Relaxed structures: P42/nmc Nb4O5(101) on P63/mcm Sc5Ge3(0001)

2 cells of Nb4O5(101) on 2 of Sc5Ge3(0001), with [10-1] along [11-20]; the film is strained by +3.3% and −3.3% in the plane and +0.1% along its normal. The learned potential PET-MAD placed the film on the substrate, for up to three pairs of terminations. DFT then relaxed up to 6 Å on each side of the interface, with the rest of the substrate held and the rest of the film rigid, and the same atoms of each slab alone.

The interface (24 Ge, 48 Nb, 60 O and 40 Sc atoms), relaxed in r2SCAN+rVV10:
172
Lattice="7.9262 0 0 0 13.7285 0 0 0 35.84" pbc="T T F"
Sc 2.086 0 6.713
Ge 4.931 0.001 6.727
Sc 6.884 1.807 6.717
Ge 1.497 2.592 6.718
Ge 5.461 4.269 6.721
Sc 2.921 5.061 6.724
Ge 0.968 6.865 6.727
Sc 6.05 6.864 6.713
Sc 2.92 8.671 6.717
Ge 5.46 9.457 6.718
Ge 1.498 11.133 6.721
Sc 6.884 11.925 6.724
Sc 3.961 2.291 7.907
Sc 7.925 4.574 7.906
Sc 7.924 9.155 7.907
Sc 3.962 11.438 7.906
Ge 3.101 0.001 9.504
Sc 5.989 0.002 9.526
Sc 0.972 1.681 9.522
Ge 6.377 2.685 9.506
Ge 2.415 4.181 9.51
Sc 4.934 5.186 9.525
Sc 2.026 6.866 9.526
Ge 7.064 6.865 9.504
Sc 4.935 8.545 9.522
Ge 2.414 9.55 9.506
Ge 6.378 11.045 9.51
Sc 0.971 12.051 9.525
Sc 3.963 2.288 10.951
Sc 0 4.576 10.951
Sc 0 9.152 10.951
Sc 3.963 11.44 10.951
Sc 6.965 1.69 12.348
Sc 2.992 8.538 12.333
Sc 6.946 12.052 12.318
Sc 1.922 0.027 12.351
Ge 4.776 0.014 12.439
Ge 5.55 4.182 12.426
Sc 2.998 5.22 12.368
Ge 5.541 9.551 12.398
Ge 1.54 11.02 12.414
Ge 1.552 2.745 12.455
Ge 0.847 6.886 12.504
Sc 5.889 6.871 12.611
Sc 3.895 2.52 13.935
Sc 3.902 11.27 13.89
Sc 0.036 4.653 14.077
Sc 0.003 9.117 14.114
Sc 6.165 0.001 15.007
Ge 3.289 0.044 15.081
Ge 6.354 2.747 15.106
Ge 6.301 10.997 15.085
Sc 1.009 12.197 15.051
Sc 1 1.567 15.27
Ge 6.876 6.864 15.431
Sc 1.922 6.935 15.775
Ge 2.258 3.993 15.933
Ge 2.289 9.954 15.932
O 0.023 13.651 15.997
Sc 4.797 5.218 16.512
Sc 4.855 8.69 16.54
Sc 4.431 11.948 16.799
Sc 4.529 1.869 16.87
Sc 7.504 3.731 17.361
Sc 7.417 10.477 17.488
O 1.754 7.05 17.716
Nb 7.359 0.409 17.993
Nb 7.426 7.063 17.993
O 4.14 5.537 18.448
Nb 2.007 2.399 18.487
Nb 2.193 5.007 18.503
O 4.114 8.54 18.476
Nb 2.191 9.12 18.501
Nb 2.067 11.742 18.52
O 0.039 12.162 18.467
O 0.053 5.203 18.642
O 0.045 8.943 18.622
O 3.89 1.654 18.726
O 3.968 12.419 18.666
O 7.845 2.293 18.758
Nb 5.242 7.048 19.434
Nb 5.196 0.199 19.522
Nb 4.555 3.643 19.523
Nb 4.572 10.469 19.524
O 5.727 5.119 20.344
O 5.717 8.999 20.349
O 5.732 11.989 20.334
O 1.791 1.713 20.404
O 5.683 2.152 20.389
O 1.827 5.654 20.413
O 1.812 8.514 20.414
O 1.819 12.501 20.387
Nb 7.678 12.6 20.649
Nb 7.649 1.616 20.726
Nb 7.671 5.716 20.684
Nb 7.664 8.429 20.684
Nb 2.4 3.68 21.144
Nb 2.39 10.503 21.141
O 0.273 3.657 21.44
O 0.272 10.528 21.423
O 4.344 0.218 21.541
O 4.345 7.075 21.553
Nb 2.175 0.232 21.838
Nb 2.19 7.083 21.876
Nb 4.814 2.271 22.295
Nb 4.83 5.05 22.281
Nb 4.832 9.114 22.285
Nb 4.834 11.898 22.281
O 6.757 1.69 22.624
O 2.749 2.191 22.597
O 2.759 5.126 22.61
O 6.772 5.604 22.602
O 6.775 8.561 22.601
O 2.76 9.045 22.601
O 2.756 11.986 22.588
O 6.783 12.469 22.578
Nb 7.301 3.65 23.428
Nb 7.301 10.515 23.428
Nb 0.03 0.219 23.453
Nb 0.03 7.083 23.453
O 4.582 1.709 24.277
O 0.568 2.181 24.288
O 0.566 5.122 24.288
O 4.582 5.598 24.274
O 4.582 8.573 24.277
O 0.568 9.045 24.288
O 0.566 11.986 24.288
O 4.582 12.462 24.274
Nb 2.502 1.585 24.569
Nb 2.5 5.72 24.57
Nb 2.502 8.449 24.569
Nb 2.5 12.584 24.57
Nb 5.177 3.655 24.995
Nb 5.177 10.519 24.995
O 2.961 3.653 25.366
O 2.961 10.517 25.366
O 7.126 0.22 25.504
O 7.126 7.084 25.504
Nb 4.941 0.222 25.715
Nb 4.941 7.086 25.715
Nb 7.643 2.237 26.232
Nb 7.642 5.066 26.229
Nb 7.643 9.101 26.232
Nb 7.642 11.931 26.229
O 1.671 1.677 26.524
O 5.54 2.16 26.478
O 5.538 5.149 26.479
O 1.669 5.628 26.524
O 1.671 8.541 26.524
O 5.54 9.024 26.478
O 5.538 12.013 26.479
O 1.669 12.492 26.524
Nb 2.274 3.651 27.279
Nb 2.274 10.515 27.279
Nb 2.906 0.222 27.38
Nb 2.906 7.086 27.38
O 7.321 1.764 28.303
O 3.317 2.16 28.31
O 3.319 5.149 28.306
O 7.324 5.545 28.3
O 7.321 8.629 28.303
O 3.317 9.024 28.31
O 3.319 12.014 28.306
O 7.324 12.409 28.3
Nb 5.216 1.662 28.356
Nb 5.218 5.644 28.361
Nb 5.216 8.526 28.356
Nb 5.218 12.509 28.361
Nb 7.663 3.654 28.673
Nb 7.663 10.518 28.673
O 5.672 3.666 29.169
O 5.672 10.53 29.169

The strained slab of P42/nmc Nb4O5(101) alone (48 Nb and 60 O atoms), relaxed in r2SCAN+rVV10:
108
Lattice="7.9262 0 0 0 13.7285 0 0 0 25.6" pbc="T T F"
O 5.705 0.283 6.979
O 1.723 7.139 7.158
Nb 7.418 0.279 7.635
Nb 7.466 7.153 7.758
O 0.181 2.128 7.854
O 0.18 12.16 7.853
Nb 2.092 2.542 8.047
Nb 2.093 11.748 8.05
O 3.936 1.951 8.098
O 0.079 5.291 8.13
Nb 2.168 5.288 8.073
O 4.106 5.67 8.108
O 4.123 8.626 8.085
O 0.094 9.016 8.098
Nb 2.175 9.006 8.077
O 3.936 12.341 8.096
Nb 5.159 0.281 8.942
Nb 4.513 3.755 9.029
Nb 4.512 10.537 9.027
Nb 5.159 7.153 9.087
O 5.679 2.222 9.819
O 5.675 12.068 9.82
O 1.799 1.809 9.882
O 5.724 5.171 9.911
O 5.716 9.124 9.916
O 1.797 12.478 9.883
O 1.846 5.677 9.958
O 1.845 8.607 9.956
Nb 7.639 1.69 10.072
Nb 7.651 8.566 10.138
Nb 7.637 12.595 10.074
Nb 7.662 5.716 10.164
Nb 2.428 3.715 10.682
Nb 2.423 10.57 10.681
O 4.281 0.281 10.928
O 0.228 3.733 10.877
O 0.225 10.555 10.871
O 4.405 7.141 11.079
Nb 2.161 0.279 11.343
Nb 2.206 7.143 11.428
Nb 4.835 2.311 11.772
Nb 4.836 5.069 11.801
Nb 4.837 9.222 11.807
Nb 4.834 11.976 11.773
O 6.784 1.753 12.053
O 2.757 2.219 12.096
O 2.767 5.187 12.126
O 6.777 5.655 12.11
O 6.781 8.632 12.105
O 2.767 9.1 12.125
O 2.756 12.066 12.096
O 6.784 12.533 12.053
Nb 7.306 3.71 12.925
Nb 7.306 10.574 12.925
Nb 0.035 0.279 12.95
Nb 0.035 7.143 12.95
O 4.587 1.769 13.775
O 0.573 2.24 13.785
O 0.572 5.181 13.785
O 4.587 5.657 13.771
O 4.587 8.633 13.775
O 0.573 9.105 13.785
O 0.572 12.045 13.785
O 4.587 12.522 13.771
Nb 2.507 1.644 14.066
Nb 2.505 5.779 14.067
Nb 2.507 8.508 14.066
Nb 2.505 12.643 14.067
Nb 5.182 3.714 14.492
Nb 5.182 10.578 14.492
O 2.967 3.712 14.863
O 2.967 10.576 14.863
O 7.131 0.279 15.001
O 7.131 7.143 15.001
Nb 4.947 0.281 15.212
Nb 4.947 7.146 15.212
Nb 7.648 2.296 15.729
Nb 7.647 5.126 15.726
Nb 7.648 9.161 15.729
Nb 7.647 11.99 15.726
O 1.676 1.737 16.021
O 5.545 2.219 15.975
O 5.543 5.208 15.976
O 1.674 5.687 16.021
O 1.676 8.601 16.021
O 5.545 9.084 15.975
O 5.543 12.072 15.976
O 1.674 12.551 16.021
Nb 2.28 3.71 16.776
Nb 2.28 10.575 16.776
Nb 2.912 0.281 16.877
Nb 2.912 7.146 16.877
O 7.326 1.824 17.8
O 3.322 2.219 17.807
O 3.324 5.209 17.803
O 7.329 5.604 17.797
O 7.326 8.688 17.8
O 3.322 9.084 17.807
O 3.324 12.073 17.803
O 7.329 12.468 17.797
Nb 5.221 1.721 17.853
Nb 5.223 5.704 17.858
Nb 5.221 8.586 17.853
Nb 5.223 12.568 17.858
Nb 7.669 3.713 18.17
Nb 7.669 10.578 18.17
O 5.677 3.725 18.666
O 5.677 10.589 18.666

The interface (24 Ge, 48 Nb, 60 O and 40 Sc atoms), relaxed in r2SCAN+rVV10:
172
Lattice="7.9262 0 0 0 13.7285 0 0 0 35.84" pbc="T T F"
Sc 2.086 0 6.878
Ge 4.931 0.001 6.892
Sc 6.884 1.807 6.882
Ge 1.497 2.592 6.883
Ge 5.461 4.269 6.885
Sc 2.921 5.061 6.889
Ge 0.968 6.865 6.892
Sc 6.05 6.864 6.878
Sc 2.92 8.671 6.882
Ge 5.46 9.457 6.883
Ge 1.498 11.133 6.885
Sc 6.884 11.925 6.889
Sc 3.961 2.291 8.071
Sc 7.925 4.574 8.07
Sc 7.924 9.155 8.071
Sc 3.962 11.438 8.07
Ge 3.101 0.001 9.668
Sc 5.989 0.002 9.691
Sc 0.972 1.681 9.687
Ge 6.377 2.685 9.671
Ge 2.415 4.181 9.675
Sc 4.934 5.186 9.69
Sc 2.026 6.866 9.691
Ge 7.064 6.865 9.668
Sc 4.935 8.545 9.687
Ge 2.414 9.55 9.671
Ge 6.378 11.045 9.675
Sc 0.971 12.051 9.69
Sc 3.963 2.288 11.115
Sc 0 4.576 11.115
Sc 0 9.152 11.115
Sc 3.963 11.44 11.115
Sc 6.96 1.653 12.502
Ge 1.581 2.69 12.531
Sc 3.005 5.176 12.533
Sc 5.875 6.866 12.544
Sc 2.991 8.547 12.502
Ge 5.521 4.136 12.644
Ge 0.824 6.847 12.578
Ge 5.502 9.577 12.579
Ge 1.582 11.061 12.564
Sc 6.943 12.077 12.628
Sc 1.906 0.022 12.687
Ge 4.797 0.017 12.668
Sc 7.923 9.298 13.992
Sc 0.009 4.317 14.076
Sc 3.928 2.354 14.22
Sc 3.932 11.436 14.233
Sc 2.117 6.882 15.145
Ge 7.158 6.925 15.204
Ge 2.958 0.082 15.346
Sc 4.987 8.447 15.3
Sc 5.01 5.194 15.412
Ge 2.387 9.556 15.444
Sc 5.917 13.708 15.48
Ge 2.422 4.187 15.605
Ge 6.265 10.961 15.654
Sc 0.869 11.935 16.06
Ge 6.245 2.757 16.215
Sc 0.781 1.446 16.315
Sc 0.232 5.071 16.836
Sc 0.149 9.06 16.925
Sc 3.739 2.625 17.737
Nb 3.365 12.937 17.733
Nb 3.187 6.061 17.802
Sc 3.671 9.477 17.927
O 0.472 10.901 18.133
O 0.526 1.25 18.328
O 4.355 0.76 18.378
O 4.315 4.522 18.384
O 4.318 11.347 18.385
O 0.357 4.129 18.544
O 4.284 7.593 18.459
O 0.323 7.928 18.549
Nb 6.407 1.26 18.713
Nb 6.359 10.869 18.666
Nb 6.263 3.929 18.873
Nb 6.273 8.069 18.952
Nb 1.107 12.947 19.142
Nb 1.077 6.06 19.422
O 6.782 6.047 19.489
O 6.864 12.903 19.459
O 2.924 2.638 19.616
O 2.9 9.498 19.747
Nb 0.758 2.623 19.932
Nb 0.722 9.531 19.932
Nb 3.431 0.596 20.368
Nb 3.406 4.645 20.407
Nb 3.392 7.452 20.442
Nb 3.422 11.56 20.385
O 1.348 0.675 20.639
O 5.387 1.095 20.632
O 5.385 11.024 20.613
O 1.314 11.472 20.623
O 5.32 4.108 20.734
O 1.319 7.616 20.741
O 1.333 4.529 20.755
O 5.304 8.04 20.762
Nb 6.521 2.585 21.515
Nb 6.517 9.552 21.517
Nb 5.896 12.926 21.477
Nb 5.876 6.058 21.563
O 3.164 1.154 22.347
O 7.064 0.666 22.356
O 3.148 4.108 22.384
O 7.056 4.559 22.363
O 7.058 7.569 22.359
O 3.138 8.014 22.398
O 3.15 10.984 22.35
O 7.061 11.464 22.355
Nb 1.082 1.234 22.669
Nb 1.074 3.992 22.717
Nb 1.072 8.136 22.717
Nb 1.075 10.896 22.665
Nb 3.747 12.93 23.13
Nb 3.73 6.062 23.17
O 1.578 6.064 23.424
O 1.578 12.928 23.424
O 5.64 2.631 23.535
O 5.64 9.495 23.535
Nb 3.498 2.634 23.823
Nb 3.498 9.498 23.823
Nb 6.144 0.587 24.266
Nb 6.142 4.679 24.268
Nb 6.144 7.451 24.266
Nb 6.142 11.543 24.268
O 4.083 0.693 24.596
O 0.166 1.15 24.596
O 0.163 4.11 24.596
O 4.082 4.574 24.596
O 4.083 7.558 24.596
O 0.166 8.014 24.596
O 0.163 10.975 24.596
O 4.082 11.438 24.596
Nb 1.368 2.633 25.404
Nb 0.697 6.064 25.415
Nb 1.368 9.497 25.404
Nb 0.697 12.928 25.415
O 1.917 0.708 26.219
O 1.918 4.557 26.217
O 1.917 7.572 26.219
O 1.918 11.421 26.217
O 5.917 1.188 26.253
O 5.915 4.077 26.256
O 5.917 8.053 26.253
O 5.915 10.942 26.256
Nb 3.867 1.132 26.651
Nb 3.864 4.135 26.653
Nb 3.867 7.996 26.651
Nb 3.864 10.999 26.653
O 4.381 6.066 27.097
Nb 6.497 6.068 27.128
O 4.381 12.93 27.097
Nb 6.497 12.932 27.128
O 0.622 2.628 27.661
Nb 6.265 2.635 27.686
O 0.622 9.492 27.661
Nb 6.265 9.499 27.686
Nb 0.948 0.56 28.017
Nb 0.941 4.705 28.015
Nb 0.948 7.425 28.017
Nb 0.941 11.57 28.015
O 6.953 0.751 28.483
O 6.951 4.518 28.482
O 6.953 7.615 28.483
O 6.951 11.382 28.482
O 2.942 1.02 28.606
O 2.94 4.245 28.606
O 2.942 7.884 28.606
O 2.94 11.109 28.606
Nb 3.911 2.634 28.979
Nb 3.911 9.498 28.979

The strained slab of P42/nmc Nb4O5(101) alone (48 Nb and 60 O atoms), relaxed in r2SCAN+rVV10:
108
Lattice="7.9262 0 0 0 13.7285 0 0 0 24" pbc="T T F"
Nb 3.318 6.077 6.538
Nb 3.318 12.942 6.538
O 4.277 0.85 6.889
O 4.277 4.441 6.89
O 4.277 7.714 6.889
O 4.277 11.305 6.89
O 0.278 1.068 6.981
O 0.279 4.222 6.982
O 0.278 7.932 6.981
O 0.279 11.086 6.982
Nb 6.266 1.326 7.458
Nb 6.266 3.965 7.458
Nb 6.266 8.19 7.458
Nb 6.266 10.829 7.458
Nb 0.936 6.077 7.798
Nb 0.936 12.942 7.798
O 6.617 6.077 7.894
O 6.617 12.941 7.894
Nb 0.708 2.645 8.306
Nb 0.708 9.509 8.306
O 2.844 2.645 8.44
O 2.844 9.51 8.44
Nb 3.366 0.731 8.843
Nb 3.365 4.559 8.843
Nb 3.366 7.595 8.843
Nb 3.365 11.424 8.843
O 1.323 0.636 9.237
O 1.323 4.654 9.237
O 1.323 7.501 9.237
O 1.323 11.518 9.237
O 5.299 1.138 9.274
O 5.299 4.152 9.275
O 5.299 8.002 9.274
O 5.299 11.016 9.275
Nb 6.531 2.645 10.05
Nb 5.873 6.077 10.095
Nb 6.531 9.509 10.05
Nb 5.873 12.941 10.095
O 7.064 0.704 10.877
O 3.142 1.153 10.886
O 3.141 4.139 10.886
O 7.063 4.586 10.878
O 7.064 7.568 10.877
O 3.142 8.017 10.886
O 3.141 11.003 10.886
O 7.063 11.45 10.878
Nb 1.081 1.255 11.22
Nb 1.08 4.035 11.22
Nb 1.081 8.119 11.22
Nb 1.08 10.9 11.22
Nb 3.748 6.078 11.655
Nb 3.748 12.942 11.655
O 1.567 6.076 11.941
O 1.567 12.941 11.941
O 5.629 2.644 12.052
O 5.629 9.508 12.052
Nb 3.487 2.647 12.34
Nb 3.487 9.511 12.34
Nb 6.133 0.599 12.783
Nb 6.131 4.691 12.784
Nb 6.133 7.464 12.783
Nb 6.131 11.556 12.784
O 4.072 0.706 13.112
O 0.155 1.163 13.113
O 0.152 4.123 13.113
O 4.071 4.587 13.113
O 4.072 7.57 13.112
O 0.155 8.027 13.113
O 0.152 10.987 13.113
O 4.071 11.451 13.113
Nb 1.358 2.646 13.92
Nb 0.686 6.076 13.932
Nb 1.358 9.51 13.92
Nb 0.686 12.941 13.932
O 1.906 0.72 14.736
O 1.907 4.57 14.734
O 1.906 7.585 14.736
O 1.907 11.434 14.734
O 5.906 1.201 14.77
O 5.904 4.09 14.772
O 5.906 8.065 14.77
O 5.904 10.955 14.772
Nb 3.856 1.145 15.167
Nb 3.853 4.147 15.17
Nb 3.856 8.009 15.167
Nb 3.853 11.012 15.17
O 4.371 6.079 15.614
Nb 6.486 6.081 15.645
O 4.371 12.943 15.614
Nb 6.486 12.945 15.645
O 0.611 2.641 16.178
Nb 6.254 2.648 16.203
O 0.611 9.505 16.178
Nb 6.254 9.512 16.203
Nb 0.937 0.573 16.534
Nb 0.93 4.718 16.532
Nb 0.937 7.438 16.534
Nb 0.93 11.582 16.532
O 6.942 0.763 17
O 6.94 4.531 16.999
O 6.942 7.628 17
O 6.94 11.395 16.999
O 2.931 1.033 17.123
O 2.929 4.258 17.123
O 2.931 7.897 17.123
O 2.929 11.122 17.123
Nb 3.9 2.647 17.495
Nb 3.9 9.511 17.495

The interface (24 Ge, 48 Nb, 60 O and 40 Sc atoms), relaxed in r2SCAN+rVV10:
172
Lattice="7.9262 0 0 0 13.7285 0 0 0 38.4" pbc="T T F"
Sc 0 4.581 7.658
Sc 3.964 11.445 7.658
Ge 1.468 2.722 8.974
Ge 5.592 4.229 8.982
Ge 0.873 6.77 8.979
Ge 5.431 9.586 8.974
Ge 1.629 11.094 8.982
Ge 4.836 13.634 8.979
Sc 1.969 0.044 9.205
Sc 6.903 1.685 9.211
Sc 3.017 5.133 9.21
Sc 5.933 6.908 9.205
Sc 2.94 8.549 9.211
Sc 6.98 11.998 9.21
Sc 3.96 2.288 10.3
Sc 7.923 9.152 10.3
Sc 0.002 4.576 10.536
Sc 3.965 11.44 10.536
Ge 3.101 0.028 11.931
Ge 6.354 2.673 11.932
Ge 2.438 4.165 11.932
Ge 7.064 6.892 11.931
Ge 2.39 9.537 11.932
Ge 6.401 11.029 11.932
Sc 0.961 1.673 11.97
Sc 4.931 5.2 11.969
Sc 2.038 6.86 11.97
Sc 4.924 8.537 11.97
Sc 0.968 12.064 11.969
Sc 6.001 13.725 11.97
Sc 3.963 2.288 13.385
Sc 0 4.576 13.385
Sc 0 9.152 13.385
Sc 3.963 11.44 13.385
Sc 1.936 0.024 14.808
Ge 1.543 2.725 14.766
Ge 1.583 11.016 14.85
Sc 6.943 12.035 14.826
Sc 6.975 1.645 14.927
Ge 5.528 4.17 14.855
Sc 2.981 5.193 14.861
Ge 0.831 6.865 14.903
Sc 5.858 6.872 14.932
Sc 2.999 8.52 14.94
Ge 5.503 9.578 14.852
Ge 4.808 13.711 14.895
Sc 3.875 2.329 16.261
Sc 7.917 4.513 16.406
Sc 7.861 9.195 16.419
Sc 3.96 11.409 16.52
Sc 0.928 12.159 17.339
Ge 6.384 2.654 17.604
Ge 6.938 6.914 17.597
Ge 2.947 0.123 17.693
Sc 1.858 6.779 17.73
Ge 2.398 4.15 17.781
Ge 6.447 11.117 17.768
Ge 2.39 9.438 17.905
Sc 5.785 0.012 18.002
Sc 4.947 5.117 18.066
Sc 4.933 8.793 18.527
Sc 0.861 1.968 18.761
Sc 4.112 2.235 19.038
Nb 7.811 5.321 19.623
Sc 0.163 8.983 19.622
Nb 7.919 12.538 19.778
O 0.919 7.057 19.996
O 4.829 0.553 20.089
O 4.659 3.92 20.056
O 0.703 3.53 20.245
O 4.89 7.475 20.166
O 4.913 10.314 20.157
O 0.785 0.631 20.313
O 0.85 10.795 20.278
Nb 2.898 7.609 20.529
Nb 2.907 10.279 20.521
Nb 2.77 0.3 20.737
Nb 2.654 3.971 20.74
Nb 5.644 12.396 21.041
Nb 5.617 5.524 21.129
O 3.503 12.294 21.345
O 3.457 5.651 21.479
O 7.428 8.914 21.539
Nb 5.14 2.083 21.712
Nb 5.227 8.955 21.766
O 7.22 2.081 21.881
Nb 7.844 0.163 22.234
Nb 7.813 3.986 22.199
Nb 7.91 6.902 22.151
Nb 7.905 10.994 22.207
O 1.884 7.455 22.436
O 5.721 0.139 22.485
O 5.702 4.001 22.507
O 5.824 7.038 22.491
O 1.926 10.445 22.453
O 5.819 10.889 22.469
O 1.862 0.63 22.556
O 1.829 3.523 22.556
Nb 3.074 8.946 23.31
Nb 3.071 2.081 23.353
Nb 2.412 5.544 23.402
Nb 2.418 12.351 23.381
O 3.585 0.141 24.176
O 7.586 0.584 24.212
O 7.58 3.586 24.203
O 3.575 4.018 24.175
O 3.589 7.018 24.175
O 7.611 7.457 24.154
O 7.61 10.425 24.177
O 3.589 10.876 24.178
Nb 5.524 0.689 24.519
Nb 5.522 3.474 24.529
Nb 5.541 7.578 24.502
Nb 5.539 10.326 24.5
Nb 0.261 5.53 24.963
Nb 0.271 12.369 24.966
O 6.029 5.514 25.241
O 6.029 12.379 25.241
O 2.164 2.082 25.352
O 2.164 8.946 25.352
Nb 0.022 2.084 25.64
Nb 0.022 8.949 25.64
Nb 2.668 0.037 26.083
Nb 2.666 4.129 26.085
Nb 2.668 6.901 26.083
Nb 2.666 10.994 26.085
O 0.607 0.144 26.413
O 4.616 0.601 26.413
O 4.613 3.561 26.413
O 0.607 4.025 26.413
O 0.607 7.008 26.413
O 4.616 7.465 26.413
O 4.613 10.425 26.413
O 0.607 10.889 26.413
Nb 5.819 2.083 27.221
Nb 5.147 5.514 27.232
Nb 5.819 8.948 27.221
Nb 5.147 12.378 27.232
O 6.367 0.158 28.036
O 6.368 4.007 28.034
O 6.367 7.022 28.036
O 6.368 10.871 28.034
O 2.441 0.639 28.07
O 2.439 3.528 28.073
O 2.441 7.503 28.07
O 2.439 10.392 28.073
Nb 0.391 0.582 28.468
Nb 0.388 3.585 28.47
Nb 0.391 7.447 28.468
Nb 0.388 10.45 28.47
O 0.906 5.516 28.914
Nb 3.021 5.518 28.945
O 0.906 12.381 28.914
Nb 3.021 12.383 28.945
Nb 2.789 2.086 29.503
O 5.073 2.078 29.479
Nb 2.789 8.95 29.503
O 5.073 8.943 29.479
Nb 5.398 0.011 29.834
Nb 5.391 4.156 29.832
Nb 5.398 6.875 29.834
Nb 5.391 11.02 29.832
O 3.478 0.201 30.3
O 3.475 3.968 30.299
O 3.478 7.065 30.3
O 3.475 10.833 30.299
O 7.393 0.471 30.423
O 7.39 3.695 30.423
O 7.393 7.335 30.423
O 7.39 10.56 30.423
Nb 0.435 2.085 30.796
Nb 0.435 8.949 30.796
